Relaxed structures from a DFT study of the gas-phase ligand exchange TiF4 + Al(N(CH3)2)3 → Ti(N(CH3)2)F3 + Al(N(CH3)2)2F

They can include metastable forms and fragments. Learned potentials proposed many of the starting structures.

A free molecule (2 C, 3 F, 6 H, 1 N and 1 Ti atoms, singlet), relaxed in ωB97X-D3(BJ):
13
pbc="F F F"
Ti 0.259 -0.52 -1.61
C -0.874 -0.702 1.127
H -1.695 -0.048 1.471
H -1.313 -1.619 0.708
H -0.263 -0.978 2.005
N -0.066 -0.032 0.127
C 0.574 1.201 0.557
H 1.26 1.016 1.403
H -0.177 1.95 0.863
H 1.166 1.638 -0.264
F -0.612 -2.023 -1.904
F 2.013 -0.689 -1.82
F -0.273 0.805 -2.664

The products' complex (1 Al, 6 C, 4 F, 18 H, 3 N and 1 Ti atoms, singlet), relaxed in ωB97X-D3(BJ):
33
pbc="F F F"
Ti 0.628 1.482 1.254
F -0.106 -0.512 1.551
F 0.028 1.703 2.917
F 1.084 -1.469 -0.842
F 0.767 3.152 0.651
Al -0.337 -0.93 -0.139
C -1.758 1.517 -0.263
H -1.743 2.616 -0.342
H -2.473 1.115 -1
H -2.133 1.244 0.738
N -0.41 0.958 -0.474
C 0.154 1.404 -1.753
H 1.139 0.943 -1.904
H 0.259 2.502 -1.774
H -0.498 1.098 -2.589
C -1.908 -2.873 -1.49
H -2.73 -2.631 -2.194
H -2.107 -3.89 -1.096
H -0.973 -2.922 -2.071
N -1.798 -1.896 -0.427
C -2.988 -1.819 0.393
H -3.246 -2.802 0.837
H -3.875 -1.482 -0.183
H -2.846 -1.117 1.23
C 3.266 1.298 0.074
H 2.848 2.151 -0.478
H 4.212 1.622 0.541
H 3.486 0.484 -0.64
N 2.33 0.839 1.087
C 2.833 -0.234 1.931
H 3.01 -1.14 1.326
H 3.779 0.068 2.413
H 2.106 -0.481 2.716

An intermediate (1 Al, 6 C, 4 F, 18 H, 3 N and 1 Ti atoms, singlet), relaxed in ωB97X-D3(BJ):
33
pbc="F F F"
Ti 2.133 -0.446 -1.092
F 3.522 0.636 -0.89
F 0.807 1.247 -1.391
F 2.676 -1.968 -0.396
F 2.202 -0.723 -2.842
Al -0.217 0.463 -0.166
C -0.565 -1.064 -2.502
H -0.09 -1.819 -3.148
H -1.652 -1.258 -2.484
H -0.388 -0.079 -2.951
N -0.007 -1.125 -1.137
C -0.268 -2.458 -0.587
H -1.352 -2.668 -0.56
H 0.123 -2.559 0.431
H 0.215 -3.233 -1.205
C -3.049 0.585 -0.048
H -3.619 1.35 -0.613
H -2.916 -0.285 -0.711
H -3.686 0.261 0.798
N -1.768 1.085 0.408
C -1.892 2.213 1.311
H -0.9 2.563 1.641
H -2.469 1.95 2.219
H -2.403 3.072 0.834
C 1.445 -0.642 1.992
H 0.936 -0.233 2.883
H 0.994 -1.611 1.758
H 2.502 -0.822 2.253
N 1.344 0.288 0.863
C 1.961 1.569 1.254
H 1.452 1.987 2.141
H 3.025 1.429 1.502
H 1.901 2.296 0.434
